Relaxed structures from a DFT study of an adlayer of CuCp on Al-terminated θ-CuAl2(001)

They can include metastable forms and reference structures, such as a clean host or a free molecule. Learned potentials proposed many of the starting structures, and made any amorphous part.

A slab (Al64C5Cu25H5), relaxed in rev-vdW-DF2 with the first 48 atoms held:
99
Lattice="12.0884 0 0 0 12.0884 0 0 0 27.5" pbc="T T F"
Al 3.979 0.957 6
Al 10.023 0.957 6
Al 0.957 2.065 6
Al 7.001 2.065 6
Al 5.088 3.979 6
Al 11.132 3.979 6
Al 2.065 5.088 6
Al 8.11 5.088 6
Al 3.979 7.001 6
Al 10.023 7.001 6
Al 0.957 8.11 6
Al 7.001 8.11 6
Al 5.088 10.023 6
Al 11.132 10.023 6
Al 2.065 11.132 6
Al 8.11 11.132 6
Cu 0 0 7.218
Cu 6.044 0 7.218
Cu 3.022 3.022 7.218
Cu 9.066 3.022 7.218
Cu 0 6.044 7.218
Cu 6.044 6.044 7.218
Cu 3.022 9.066 7.218
Cu 9.066 9.066 7.218
Al 2.065 0.957 8.435
Al 8.11 0.957 8.435
Al 5.088 2.065 8.435
Al 11.132 2.065 8.435
Al 0.957 3.979 8.435
Al 7.001 3.979 8.435
Al 3.979 5.088 8.435
Al 10.023 5.088 8.435
Al 2.065 7.001 8.435
Al 8.11 7.001 8.435
Al 5.088 8.11 8.435
Al 11.132 8.11 8.435
Al 0.957 10.023 8.435
Al 7.001 10.023 8.435
Al 3.979 11.132 8.435
Al 10.023 11.132 8.435
Cu 0 0 9.653
Cu 6.044 0 9.653
Cu 3.022 3.022 9.653
Cu 9.066 3.022 9.653
Cu 0 6.044 9.653
Cu 6.044 6.044 9.653
Cu 3.022 9.066 9.653
Cu 9.066 9.066 9.653
Al 3.979 0.949 10.823
Al 10.007 0.929 10.793
Al 0.944 2.065 10.824
Al 6.981 2.095 10.799
Al 5.093 3.99 10.819
Al 11.148 3.957 10.808
Al 2.09 5.11 10.815
Al 8.117 5.123 10.814
Al 10.031 6.997 10.818
Al 0.945 8.113 10.816
Al 6.994 8.124 10.789
Al 5.116 10.021 10.773
Al 11.144 10.016 10.821
Al 2.091 11.142 10.808
Al 8.088 11.134 10.846
Al 3.993 7.012 10.857
Cu 6.07 0.015 12.139
Cu 3.016 3.021 12.129
Cu 9.064 3.052 12.105
Cu 0.006 6.026 12.118
Cu 6.05 6.092 12.147
Cu 3.058 9.062 12.12
Cu 9.035 9.103 12.063
Cu 0.012 12.066 12.133
Al 8.184 0.963 13.046
Al 5.303 8.345 13.027
Al 2.128 0.893 13.092
Al 11.11 2.042 13.12
Al 5.13 2.124 13.095
Al 0.886 3.9 13.08
Al 6.978 3.99 13.103
Al 3.94 5.128 13.109
Al 9.984 5.138 13.077
Al 2.085 6.982 13.119
Al 0.948 9.962 13.076
Al 4.002 11.134 13.107
Al 8.123 7.023 13.184
Al 11.192 8.057 13.196
Al 10.033 11.171 13.16
Al 7.096 10.28 13.548
Cu 9.242 9.024 14.411
C 7.135 10.542 15.796
H 6.045 10.557 15.888
H 7.659 0.623 16.045
C 7.923 9.35 16.097
C 7.969 11.669 16.12
H 7.504 8.355 16.245
C 9.22 9.78 16.482
C 9.228 11.216 16.487
H 10.092 11.835 16.724
H 10.003 9.141 16.89

A slab (Al64C5Cu25H5), relaxed in rev-vdW-DF2 with the first 48 atoms held:
99
Lattice="12.0884 0 0 0 12.0884 0 0 0 27.5" pbc="T T F"
Al 3.979 0.957 6
Al 10.023 0.957 6
Al 0.957 2.065 6
Al 7.001 2.065 6
Al 5.088 3.979 6
Al 11.132 3.979 6
Al 2.065 5.088 6
Al 8.11 5.088 6
Al 3.979 7.001 6
Al 10.023 7.001 6
Al 0.957 8.11 6
Al 7.001 8.11 6
Al 5.088 10.023 6
Al 11.132 10.023 6
Al 2.065 11.132 6
Al 8.11 11.132 6
Cu 0 0 7.218
Cu 6.044 0 7.218
Cu 3.022 3.022 7.218
Cu 9.066 3.022 7.218
Cu 0 6.044 7.218
Cu 6.044 6.044 7.218
Cu 3.022 9.066 7.218
Cu 9.066 9.066 7.218
Al 2.065 0.957 8.435
Al 8.11 0.957 8.435
Al 5.088 2.065 8.435
Al 11.132 2.065 8.435
Al 0.957 3.979 8.435
Al 7.001 3.979 8.435
Al 3.979 5.088 8.435
Al 10.023 5.088 8.435
Al 2.065 7.001 8.435
Al 8.11 7.001 8.435
Al 5.088 8.11 8.435
Al 11.132 8.11 8.435
Al 0.957 10.023 8.435
Al 7.001 10.023 8.435
Al 3.979 11.132 8.435
Al 10.023 11.132 8.435
Cu 0 0 9.653
Cu 6.044 0 9.653
Cu 3.022 3.022 9.653
Cu 9.066 3.022 9.653
Cu 0 6.044 9.653
Cu 6.044 6.044 9.653
Cu 3.022 9.066 9.653
Cu 9.066 9.066 9.653
Al 3.967 0.944 10.822
Al 10.016 0.956 10.804
Al 0.944 2.077 10.822
Al 6.995 2.075 10.819
Al 5.099 3.967 10.822
Al 11.136 3.971 10.821
Al 2.077 5.1 10.822
Al 8.117 5.09 10.803
Al 3.971 6.995 10.82
Al 10.013 6.974 10.817
Al 0.955 8.117 10.803
Al 6.974 8.12 10.817
Al 5.09 10.016 10.804
Al 11.159 10.013 10.817
Al 2.074 11.137 10.82
Al 8.119 11.159 10.816
Cu 6.052 0.001 12.134
Cu 3.022 3.022 12.13
Cu 9.066 3.023 12.117
Cu 12.08 6.042 12.135
Cu 6.043 6.052 12.135
Cu 3.023 9.066 12.117
Cu 9.068 9.067 12.061
Cu 0.001 12.079 12.135
Al 2.11 0.912 13.098
Al 8.148 0.945 13.096
Al 5.132 2.11 13.097
Al 11.142 2.075 13.115
Al 0.911 3.932 13.097
Al 6.99 3.967 13.113
Al 3.933 5.133 13.098
Al 9.978 5.106 13.096
Al 2.075 6.991 13.114
Al 8.133 6.959 13.118
Al 11.178 8.134 13.116
Al 5.105 8.152 13.097
Al 0.942 9.98 13.095
Al 6.956 9.999 13.12
Al 3.968 11.143 13.114
Al 9.996 11.182 13.117
Cu 9.065 9.083 14.461
H 7.885 7.075 16.333
H 10.584 7.281 16.308
C 8.456 8.002 16.321
C 9.88 8.111 16.317
C 7.914 9.322 16.375
C 10.215 9.496 16.368
H 6.858 9.577 16.415
H 11.221 9.909 16.379
C 9.002 10.244 16.403
H 8.92 11.327 16.446

A slab (Al64C5Cu25H5), relaxed in rev-vdW-DF2 with the first 48 atoms held:
99
Lattice="12.0884 0 0 0 12.0884 0 0 0 27.5" pbc="T T F"
Al 3.979 0.957 6
Al 10.023 0.957 6
Al 0.957 2.065 6
Al 7.001 2.065 6
Al 5.088 3.979 6
Al 11.132 3.979 6
Al 2.065 5.088 6
Al 8.11 5.088 6
Al 3.979 7.001 6
Al 10.023 7.001 6
Al 0.957 8.11 6
Al 7.001 8.11 6
Al 5.088 10.023 6
Al 11.132 10.023 6
Al 2.065 11.132 6
Al 8.11 11.132 6
Cu 0 0 7.218
Cu 6.044 0 7.218
Cu 3.022 3.022 7.218
Cu 9.066 3.022 7.218
Cu 0 6.044 7.218
Cu 6.044 6.044 7.218
Cu 3.022 9.066 7.218
Cu 9.066 9.066 7.218
Al 2.065 0.957 8.435
Al 8.11 0.957 8.435
Al 5.088 2.065 8.435
Al 11.132 2.065 8.435
Al 0.957 3.979 8.435
Al 7.001 3.979 8.435
Al 3.979 5.088 8.435
Al 10.023 5.088 8.435
Al 2.065 7.001 8.435
Al 8.11 7.001 8.435
Al 5.088 8.11 8.435
Al 11.132 8.11 8.435
Al 0.957 10.023 8.435
Al 7.001 10.023 8.435
Al 3.979 11.132 8.435
Al 10.023 11.132 8.435
Cu 0 0 9.653
Cu 6.044 0 9.653
Cu 3.022 3.022 9.653
Cu 9.066 3.022 9.653
Cu 0 6.044 9.653
Cu 6.044 6.044 9.653
Cu 3.022 9.066 9.653
Cu 9.066 9.066 9.653
Al 3.955 0.934 10.815
Al 10.016 0.92 10.814
Al 0.952 2.054 10.819
Al 6.986 2.085 10.809
Al 11.151 3.948 10.799
Al 5.101 3.978 10.824
Al 2.065 5.095 10.822
Al 8.125 5.114 10.793
Al 3.952 6.99 10.809
Al 10.044 6.996 10.845
Al 0.928 8.112 10.774
Al 6.988 8.116 10.82
Al 5.099 10.019 10.816
Al 11.138 10.009 10.79
Al 8.102 11.134 10.819
Al 2.052 11.121 10.856
Cu 6.04 0.017 12.12
Cu 3.029 3.022 12.129
Cu 9.069 2.99 12.106
Cu 12.063 6.029 12.137
Cu 6.03 6.066 12.132
Cu 9.097 9.027 12.062
Cu 2.987 9.07 12.12
Cu 12.081 12.04 12.147
Al 9.951 5.078 13.047
Al 0.743 9.792 13.028
Al 2.103 0.915 13.109
Al 8.156 0.899 13.076
Al 5.159 2.143 13.081
Al 11.155 2.055 13.103
Al 0.915 3.92 13.094
Al 7.022 4.002 13.121
Al 3.915 5.15 13.092
Al 2.042 6.998 13.107
Al 5.1 8.173 13.075
Al 3.959 11.151 13.119
Al 8.1 6.955 13.154
Al 6.947 10.076 13.201
Al 10.014 11.098 13.194
Al 11.042 7.853 13.544
Cu 8.892 9.085 14.411
C 11.009 7.589 15.794
H 0.009 7.622 15.891
H 10.58 5.396 16.011
C 10.224 6.423 16.096
C 10.168 8.742 16.11
H 10.546 9.748 16.289
C 8.944 6.815 16.464
C 8.889 8.248 16.48
H 8.107 6.155 16.686
H 8.073 8.846 16.885

A slab (Al64C5Cu25H5), relaxed in rev-vdW-DF2 with the first 48 atoms held:
99
Lattice="12.0884 0 0 0 12.0884 0 0 0 27.5" pbc="T T F"
Al 3.979 0.957 6
Al 10.023 0.957 6
Al 0.957 2.065 6
Al 7.001 2.065 6
Al 5.088 3.979 6
Al 11.132 3.979 6
Al 2.065 5.088 6
Al 8.11 5.088 6
Al 3.979 7.001 6
Al 10.023 7.001 6
Al 0.957 8.11 6
Al 7.001 8.11 6
Al 5.088 10.023 6
Al 11.132 10.023 6
Al 2.065 11.132 6
Al 8.11 11.132 6
Cu 0 0 7.218
Cu 6.044 0 7.218
Cu 3.022 3.022 7.218
Cu 9.066 3.022 7.218
Cu 0 6.044 7.218
Cu 6.044 6.044 7.218
Cu 3.022 9.066 7.218
Cu 9.066 9.066 7.218
Al 2.065 0.957 8.435
Al 8.11 0.957 8.435
Al 5.088 2.065 8.435
Al 11.132 2.065 8.435
Al 0.957 3.979 8.435
Al 7.001 3.979 8.435
Al 3.979 5.088 8.435
Al 10.023 5.088 8.435
Al 2.065 7.001 8.435
Al 8.11 7.001 8.435
Al 5.088 8.11 8.435
Al 11.132 8.11 8.435
Al 0.957 10.023 8.435
Al 7.001 10.023 8.435
Al 3.979 11.132 8.435
Al 10.023 11.132 8.435
Cu 0 0 9.653
Cu 6.044 0 9.653
Cu 3.022 3.022 9.653
Cu 9.066 3.022 9.653
Cu 0 6.044 9.653
Cu 6.044 6.044 9.653
Cu 3.022 9.066 9.653
Cu 9.066 9.066 9.653
Al 3.969 0.929 10.816
Al 10.015 0.952 10.821
Al 0.93 2.075 10.817
Al 7 2.072 10.804
Al 5.115 3.969 10.816
Al 11.134 3.971 10.803
Al 2.076 5.114 10.817
Al 8.118 5.093 10.819
Al 3.971 6.998 10.804
Al 10.011 6.989 10.822
Al 0.952 8.117 10.821
Al 6.989 8.121 10.822
Al 5.093 10.014 10.819
Al 11.145 10.011 10.822
Al 2.072 11.133 10.803
Al 8.122 11.145 10.822
Cu -0.001 0.009 12.135
Cu 6.036 -0.001 12.134
Cu 3.022 3.021 12.061
Cu 9.067 3.022 12.117
Cu 0.008 6.046 12.135
Cu 6.045 6.036 12.135
Cu 3.022 9.065 12.117
Cu 9.066 9.066 12.13
Al 2.092 0.908 13.116
Al 8.12 0.946 13.114
Al 5.136 2.091 13.118
Al 11.15 2.111 13.096
Al 6.987 3.939 13.096
Al 0.914 3.956 13.118
Al 3.955 5.131 13.119
Al 10.012 5.098 13.113
Al 2.109 6.983 13.097
Al 8.154 6.956 13.098
Al 5.099 8.121 13.113
Al 11.178 8.156 13.097
Al 0.947 10.014 13.115
Al 6.956 9.978 13.097
Al 3.938 11.145 13.096
Al 9.978 11.177 13.098
Cu 3.037 3.014 14.461
H 1.059 1.761 16.33
C 1.969 2.357 16.335
C 2.037 3.783 16.311
H 1.188 4.464 16.311
H 3.586 0.804 16.417
C 3.302 1.853 16.39
H 5.28 2.912 16.446
C 4.194 2.964 16.4
C 3.415 4.158 16.352
H 3.798 5.175 16.381

A slab (Al64C10Cu26H10), relaxed in rev-vdW-DF2 with the first 48 atoms held:
110
Lattice="12.0884 0 0 0 12.0884 0 0 0 27.5" pbc="T T F"
Al 3.979 0.957 6
Al 10.023 0.957 6
Al 0.957 2.065 6
Al 7.001 2.065 6
Al 5.088 3.979 6
Al 11.132 3.979 6
Al 2.065 5.088 6
Al 8.11 5.088 6
Al 3.979 7.001 6
Al 10.023 7.001 6
Al 0.957 8.11 6
Al 7.001 8.11 6
Al 5.088 10.023 6
Al 11.132 10.023 6
Al 2.065 11.132 6
Al 8.11 11.132 6
Cu 0 0 7.218
Cu 6.044 0 7.218
Cu 3.022 3.022 7.218
Cu 9.066 3.022 7.218
Cu 0 6.044 7.218
Cu 6.044 6.044 7.218
Cu 3.022 9.066 7.218
Cu 9.066 9.066 7.218
Al 2.065 0.957 8.435
Al 8.11 0.957 8.435
Al 5.088 2.065 8.435
Al 11.132 2.065 8.435
Al 0.957 3.979 8.435
Al 7.001 3.979 8.435
Al 3.979 5.088 8.435
Al 10.023 5.088 8.435
Al 2.065 7.001 8.435
Al 8.11 7.001 8.435
Al 5.088 8.11 8.435
Al 11.132 8.11 8.435
Al 0.957 10.023 8.435
Al 7.001 10.023 8.435
Al 3.979 11.132 8.435
Al 10.023 11.132 8.435
Cu 0 0 9.653
Cu 6.044 0 9.653
Cu 3.022 3.022 9.653
Cu 9.066 3.022 9.653
Cu 0 6.044 9.653
Cu 6.044 6.044 9.653
Cu 3.022 9.066 9.653
Cu 9.066 9.066 9.653
Al 3.998 0.938 10.767
Al 10.04 0.937 10.77
Al 5.107 3.941 10.81
Al 11.151 3.941 10.808
Al 2.058 5.097 10.823
Al 8.1 5.098 10.825
Al 3.961 6.983 10.811
Al 10.004 6.983 10.809
Al 0.93 8.106 10.806
Al 6.977 8.104 10.809
Al 5.108 10.046 10.844
Al 11.15 10.051 10.849
Al 2.096 11.147 10.771
Al 8.139 11.146 10.775
Al 0.969 2.042 10.869
Al 7.011 2.041 10.867
Cu 3.073 9.099 12.048
Cu 9.118 9.101 12.048
Cu 3.013 2.991 12.124
Cu 9.055 2.995 12.122
Cu 6.001 6.028 12.13
Cu 12.044 6.028 12.126
Cu 0.072 12.066 12.165
Cu 6.113 12.059 12.163
Al 2.365 0.715 13.021
Al 8.386 0.733 13.02
Al 5.089 2.038 13.125
Al 11.136 2.049 13.118
Al 0.897 3.924 13.111
Al 6.935 3.918 13.109
Al 3.878 5.125 13.065
Al 9.924 5.126 13.064
Al 0.968 9.944 13.093
Al 7.026 9.944 13.103
Al 1.963 6.965 13.207
Al 8.009 6.971 13.213
Al 5.104 8.092 13.156
Al 11.147 8.088 13.157
Al 4.304 10.99 13.56
Al 10.326 11.026 13.553
Cu 2.915 8.923 14.398
Cu 8.994 8.916 14.401
C 10.597 10.992 15.82
C 4.665 10.898 15.854
H 4.952 11.952 15.885
H 10.747 12.074 15.873
C 3.303 10.441 16.041
C 9.302 10.372 16.049
H 2.435 11.098 16.048
H 8.365 10.923 16.094
C 5.515 9.812 16.246
H 6.601 9.825 16.233
C 11.582 10.025 16.214
H 0.568 10.183 16.183
C 9.527 9.036 16.479
C 3.346 9.081 16.461
C 4.733 8.713 16.576
C 10.95 8.844 16.569
H 5.095 7.728 16.863
H 11.437 7.912 16.852
H 8.77 8.364 16.886
H 2.503 8.518 16.863

A slab (Al64C10Cu26H10), relaxed in rev-vdW-DF2 with the first 48 atoms held:
110
Lattice="12.0884 0 0 0 12.0884 0 0 0 27.5" pbc="T T F"
Al 3.979 0.957 6
Al 10.023 0.957 6
Al 0.957 2.065 6
Al 7.001 2.065 6
Al 5.088 3.979 6
Al 11.132 3.979 6
Al 2.065 5.088 6
Al 8.11 5.088 6
Al 3.979 7.001 6
Al 10.023 7.001 6
Al 0.957 8.11 6
Al 7.001 8.11 6
Al 5.088 10.023 6
Al 11.132 10.023 6
Al 2.065 11.132 6
Al 8.11 11.132 6
Cu 0 0 7.218
Cu 6.044 0 7.218
Cu 3.022 3.022 7.218
Cu 9.066 3.022 7.218
Cu 0 6.044 7.218
Cu 6.044 6.044 7.218
Cu 3.022 9.066 7.218
Cu 9.066 9.066 7.218
Al 2.065 0.957 8.435
Al 8.11 0.957 8.435
Al 5.088 2.065 8.435
Al 11.132 2.065 8.435
Al 0.957 3.979 8.435
Al 7.001 3.979 8.435
Al 3.979 5.088 8.435
Al 10.023 5.088 8.435
Al 2.065 7.001 8.435
Al 8.11 7.001 8.435
Al 5.088 8.11 8.435
Al 11.132 8.11 8.435
Al 0.957 10.023 8.435
Al 7.001 10.023 8.435
Al 3.979 11.132 8.435
Al 10.023 11.132 8.435
Cu 0 0 9.653
Cu 6.044 0 9.653
Cu 3.022 3.022 9.653
Cu 9.066 3.022 9.653
Cu 0 6.044 9.653
Cu 6.044 6.044 9.653
Cu 3.022 9.066 9.653
Cu 9.066 9.066 9.653
Al 3.971 0.938 10.82
Al 10.016 0.932 10.818
Al 0.944 2.073 10.803
Al 6.986 2.071 10.803
Al 5.106 3.973 10.806
Al 11.15 3.971 10.805
Al 2.069 5.109 10.82
Al 8.114 5.104 10.822
Al 3.968 7 10.806
Al 10.011 6.995 10.807
Al 0.949 8.12 10.821
Al 6.992 8.118 10.825
Al 5.095 10.014 10.826
Al 11.138 10.012 10.823
Al 2.076 11.138 10.809
Al 8.118 11.132 10.808
Cu 6.036 0.003 12.144
Cu 12.082 0.003 12.143
Cu 3.027 3.028 12.064
Cu 9.071 3.016 12.064
Cu 0.005 6.036 12.143
Cu 6.051 6.035 12.144
Cu 3.023 9.072 12.121
Cu 9.065 9.061 12.121
Al 2.07 0.937 13.133
Al 8.121 0.913 13.121
Al 5.125 2.101 13.102
Al 11.175 2.099 13.099
Al 0.925 3.946 13.112
Al 6.974 3.941 13.112
Al 3.956 5.142 13.112
Al 10.008 5.118 13.123
Al 2.104 6.989 13.095
Al 8.16 6.97 13.095
Al 5.111 8.133 13.109
Al 11.157 8.134 13.106
Al 0.929 9.993 13.106
Al 6.974 9.993 13.109
Al 3.919 11.169 13.091
Al 9.974 11.15 13.092
Cu 3.012 3.05 14.471
Cu 9.055 2.998 14.471
H 4.743 1.447 16.301
H 11.241 1.927 16.254
C 3.988 2.23 16.32
C 10.27 2.416 16.292
C 4.223 3.638 16.325
C 10.03 3.824 16.316
H 5.193 4.128 16.276
H 10.785 4.608 16.294
H 8.855 0.679 16.401
C 9.011 1.755 16.384
C 2.577 2.021 16.398
C 1.946 3.3 16.448
C 8.622 4.028 16.423
C 2.964 4.296 16.402
H 2.805 5.371 16.417
H 2.08 1.055 16.458
C 7.995 2.749 16.466
H 0.88 3.485 16.54
H 8.122 4.993 16.476
H 6.929 2.561 16.557

A slab (Al64C10Cu26H10), relaxed in rev-vdW-DF2 with the first 48 atoms held:
110
Lattice="12.0884 0 0 0 12.0884 0 0 0 27.5" pbc="T T F"
Al 3.979 0.957 6
Al 10.023 0.957 6
Al 0.957 2.065 6
Al 7.001 2.065 6
Al 5.088 3.979 6
Al 11.132 3.979 6
Al 2.065 5.088 6
Al 8.11 5.088 6
Al 3.979 7.001 6
Al 10.023 7.001 6
Al 0.957 8.11 6
Al 7.001 8.11 6
Al 5.088 10.023 6
Al 11.132 10.023 6
Al 2.065 11.132 6
Al 8.11 11.132 6
Cu 0 0 7.218
Cu 6.044 0 7.218
Cu 3.022 3.022 7.218
Cu 9.066 3.022 7.218
Cu 0 6.044 7.218
Cu 6.044 6.044 7.218
Cu 3.022 9.066 7.218
Cu 9.066 9.066 7.218
Al 2.065 0.957 8.435
Al 8.11 0.957 8.435
Al 5.088 2.065 8.435
Al 11.132 2.065 8.435
Al 0.957 3.979 8.435
Al 7.001 3.979 8.435
Al 3.979 5.088 8.435
Al 10.023 5.088 8.435
Al 2.065 7.001 8.435
Al 8.11 7.001 8.435
Al 5.088 8.11 8.435
Al 11.132 8.11 8.435
Al 0.957 10.023 8.435
Al 7.001 10.023 8.435
Al 3.979 11.132 8.435
Al 10.023 11.132 8.435
Cu 0 0 9.653
Cu 6.044 0 9.653
Cu 3.022 3.022 9.653
Cu 9.066 3.022 9.653
Cu 0 6.044 9.653
Cu 6.044 6.044 9.653
Cu 3.022 9.066 9.653
Cu 9.066 9.066 9.653
Al 3.98 0.949 10.822
Al 10.017 0.933 10.799
Al 0.943 2.078 10.817
Al 6.968 2.112 10.796
Al 11.146 3.971 10.819
Al 2.078 5.122 10.776
Al 8.101 5.121 10.814
Al 3.982 7.005 10.817
Al 10.02 6.994 10.806
Al 6.973 8.122 10.801
Al 5.116 10.039 10.789
Al 11.157 10.008 10.814
Al 2.079 11.142 10.815
Al 8.1 11.146 10.827
Al 5.072 4.015 10.857
Al 0.959 8.084 10.854
Cu 6.082 0.025 12.126
Cu 3.02 3.049 12.12
Cu 9.07 3.051 12.107
Cu 0.004 6.056 12.148
Cu 3.021 9.038 12.054
Cu 9.008 9.103 12.051
Cu 0.024 12.069 12.145
Cu 6.009 6.093 12.161
Al 8.21 0.947 13.031
Al 3.762 5.284 13.032
Al 2.13 0.929 13.079
Al 5.126 2.123 13.107
Al 11.143 2.071 13.111
Al 0.914 3.943 13.087
Al 6.976 3.985 13.11
Al 9.961 5.154 13.074
Al 11.145 8.123 13.127
Al 5.25 8.325 13.078
Al 8.085 7.024 13.186
Al 0.952 9.998 13.15
Al 10.057 11.145 13.168
Al 4.055 11.196 13.168
Al 1.859 7.094 13.532
Al 7.086 10.287 13.508
Cu 9.198 9.03 14.406
Cu 3.164 9.229 14.396
C 1.694 7.107 15.808
H 5.998 10.565 15.826
C 7.09 10.552 15.771
H 1.671 6.015 15.868
H 7.611 0.632 16.026
H 11.63 7.65 16.098
C 2.903 7.879 16.072
C 7.871 9.358 16.083
C 7.919 11.677 16.107
H 3.9 7.451 16.17
C 0.587 7.948 16.163
H 7.449 8.364 16.229
C 1.063 9.204 16.52
C 2.498 9.178 16.481
C 9.164 9.788 16.487
C 9.171 11.223 16.496
H 10.03 11.844 16.747
H 0.46 10.075 16.772
H 9.937 9.149 16.916
H 3.155 9.95 16.882

A slab (Al64C10Cu26H10), relaxed in rev-vdW-DF2 with the first 48 atoms held:
110
Lattice="12.0884 0 0 0 12.0884 0 0 0 27.5" pbc="T T F"
Al 3.979 0.957 6
Al 10.023 0.957 6
Al 0.957 2.065 6
Al 7.001 2.065 6
Al 5.088 3.979 6
Al 11.132 3.979 6
Al 2.065 5.088 6
Al 8.11 5.088 6
Al 3.979 7.001 6
Al 10.023 7.001 6
Al 0.957 8.11 6
Al 7.001 8.11 6
Al 5.088 10.023 6
Al 11.132 10.023 6
Al 2.065 11.132 6
Al 8.11 11.132 6
Cu 0 0 7.218
Cu 6.044 0 7.218
Cu 3.022 3.022 7.218
Cu 9.066 3.022 7.218
Cu 0 6.044 7.218
Cu 6.044 6.044 7.218
Cu 3.022 9.066 7.218
Cu 9.066 9.066 7.218
Al 2.065 0.957 8.435
Al 8.11 0.957 8.435
Al 5.088 2.065 8.435
Al 11.132 2.065 8.435
Al 0.957 3.979 8.435
Al 7.001 3.979 8.435
Al 3.979 5.088 8.435
Al 10.023 5.088 8.435
Al 2.065 7.001 8.435
Al 8.11 7.001 8.435
Al 5.088 8.11 8.435
Al 11.132 8.11 8.435
Al 0.957 10.023 8.435
Al 7.001 10.023 8.435
Al 3.979 11.132 8.435
Al 10.023 11.132 8.435
Cu 0 0 9.653
Cu 6.044 0 9.653
Cu 3.022 3.022 9.653
Cu 9.066 3.022 9.653
Cu 0 6.044 9.653
Cu 6.044 6.044 9.653
Cu 3.022 9.066 9.653
Cu 9.066 9.066 9.653
Al 3.971 0.933 10.818
Al 10.015 0.937 10.819
Al 0.94 2.071 10.803
Al 6.986 2.073 10.803
Al 5.104 3.972 10.806
Al 11.149 3.973 10.806
Al 2.069 5.105 10.822
Al 8.113 5.109 10.82
Al 3.967 6.995 10.807
Al 10.012 6.999 10.807
Al 0.948 8.118 10.824
Al 6.993 8.12 10.821
Al 5.094 10.013 10.823
Al 11.139 10.014 10.826
Al 2.074 11.132 10.808
Al 8.119 11.137 10.809
Cu 6.037 0.004 12.143
Cu 12.08 0.004 12.143
Cu 3.024 3.017 12.064
Cu 9.068 3.026 12.064
Cu 0.006 6.036 12.144
Cu 6.048 6.037 12.143
Cu 3.021 9.062 12.121
Cu 9.067 9.07 12.121
Al 2.077 0.913 13.121
Al 8.115 0.931 13.13
Al 5.124 2.097 13.1
Al 11.165 2.099 13.102
Al 0.924 3.94 13.111
Al 6.964 3.944 13.11
Al 3.962 5.119 13.123
Al 10.001 5.136 13.115
Al 2.114 6.971 13.094
Al 8.15 6.986 13.095
Al 5.113 8.135 13.106
Al 11.156 8.135 13.108
Al 0.931 9.994 13.109
Al 6.974 9.994 13.107
Al 3.929 11.152 13.093
Al 9.965 11.166 13.092
Cu 3.001 3.003 14.471
Cu 9.046 3.041 14.471
H 10.884 1.552 16.291
H 5.089 1.782 16.258
C 4.157 2.342 16.293
C 10.071 2.275 16.312
C 10.197 3.697 16.322
C 4.022 3.765 16.322
H 11.126 4.262 16.28
H 4.833 4.49 16.299
H 2.618 0.715 16.4
H 8.259 0.956 16.445
C 2.851 1.776 16.379
C 8.681 1.957 16.393
C 2.634 4.072 16.424
C 8.89 4.255 16.407
H 8.65 5.315 16.428
H 0.836 2.736 16.55
C 1.913 2.844 16.462
C 7.954 3.183 16.453
H 6.877 3.284 16.542
H 2.206 5.071 16.474

A slab (Al64C15Cu27H15), relaxed in rev-vdW-DF2 with the first 48 atoms held:
121
Lattice="12.0884 0 0 0 12.0884 0 0 0 27.5" pbc="T T F"
Al 3.979 0.957 6
Al 10.023 0.957 6
Al 0.957 2.065 6
Al 7.001 2.065 6
Al 5.088 3.979 6
Al 11.132 3.979 6
Al 2.065 5.088 6
Al 8.11 5.088 6
Al 3.979 7.001 6
Al 10.023 7.001 6
Al 0.957 8.11 6
Al 7.001 8.11 6
Al 5.088 10.023 6
Al 11.132 10.023 6
Al 2.065 11.132 6
Al 8.11 11.132 6
Cu 0 0 7.218
Cu 6.044 0 7.218
Cu 3.022 3.022 7.218
Cu 9.066 3.022 7.218
Cu 0 6.044 7.218
Cu 6.044 6.044 7.218
Cu 3.022 9.066 7.218
Cu 9.066 9.066 7.218
Al 2.065 0.957 8.435
Al 8.11 0.957 8.435
Al 5.088 2.065 8.435
Al 11.132 2.065 8.435
Al 0.957 3.979 8.435
Al 7.001 3.979 8.435
Al 3.979 5.088 8.435
Al 10.023 5.088 8.435
Al 2.065 7.001 8.435
Al 8.11 7.001 8.435
Al 5.088 8.11 8.435
Al 11.132 8.11 8.435
Al 0.957 10.023 8.435
Al 7.001 10.023 8.435
Al 3.979 11.132 8.435
Al 10.023 11.132 8.435
Cu 0 0 9.653
Cu 6.044 0 9.653
Cu 3.022 3.022 9.653
Cu 9.066 3.022 9.653
Cu 0 6.044 9.653
Cu 6.044 6.044 9.653
Cu 3.022 9.066 9.653
Cu 9.066 9.066 9.653
Al 3.974 0.929 10.817
Al 10.012 0.947 10.814
Al 0.93 2.086 10.795
Al 6.973 2.086 10.79
Al 5.098 4.001 10.839
Al 2.064 5.112 10.797
Al 8.141 5.133 10.761
Al 3.985 6.973 10.781
Al 10.046 7.013 10.81
Al 0.942 8.097 10.838
Al 5.109 9.999 10.81
Al 11.169 10.024 10.785
Al 2.056 11.135 10.834
Al 8.108 11.15 10.827
Al 11.14 4.018 10.864
Al 7.003 8.081 10.857
Cu 2.966 9.059 12.047
Cu 0.024 0.001 12.124
Cu 3.059 3.072 12.052
Cu 9.097 3.063 12.103
Cu 9.052 9.053 12.052
Cu 6.067 6.037 12.165
Cu 0.011 6.074 12.18
Cu 6.038 12.066 12.158
Al 7.002 3.906 13.032
Al 9.809 5.321 13.031
Al 2.118 0.895 13.088
Al 8.099 1.009 13.108
Al 11.174 2.101 13.096
Al 2.279 6.803 13.081
Al 5.097 8.094 13.115
Al 11.268 8.289 13.065
Al 6.976 9.994 13.149
Al 10.024 11.267 13.126
Al 5.113 2.043 13.166
Al 0.951 3.975 13.164
Al 3.995 11.084 13.175
Al 4.248 4.963 13.526
Al 7.906 7.138 13.548
Al 1.026 10.22 13.467
Cu 2.934 2.853 14.397
Cu 3.125 8.911 14.402
Cu 9.249 9.275 14.384
C 0.961 10.381 15.749
H 11.956 10.403 15.745
C 4.508 4.889 15.798
C 7.735 7.238 15.83
H 4.601 5.976 15.869
H 7.655 6.153 15.924
C 1.722 9.173 16.039
H 1.489 0.445 16.055
C 3.252 4.203 16.077
H 6.623 4.176 16.09
H 5.617 7.926 16.117
C 8.986 7.947 16.078
H 1.292 8.174 16.12
C 1.786 11.488 16.135
C 5.556 3.97 16.153
H 2.287 4.697 16.18
H 9.96 7.467 16.167
C 6.68 8.149 16.181
C 4.996 2.756 16.521
C 3.563 2.878 16.481
C 8.66 9.272 16.47
C 7.226 9.379 16.516
C 3.004 9.579 16.5
C 3.025 11.013 16.545
H 5.542 1.85 16.782
H 6.673 10.285 16.761
H 3.884 11.618 16.833
H 2.856 2.164 16.902
H 3.753 8.923 16.943
H 9.362 10.007 16.864
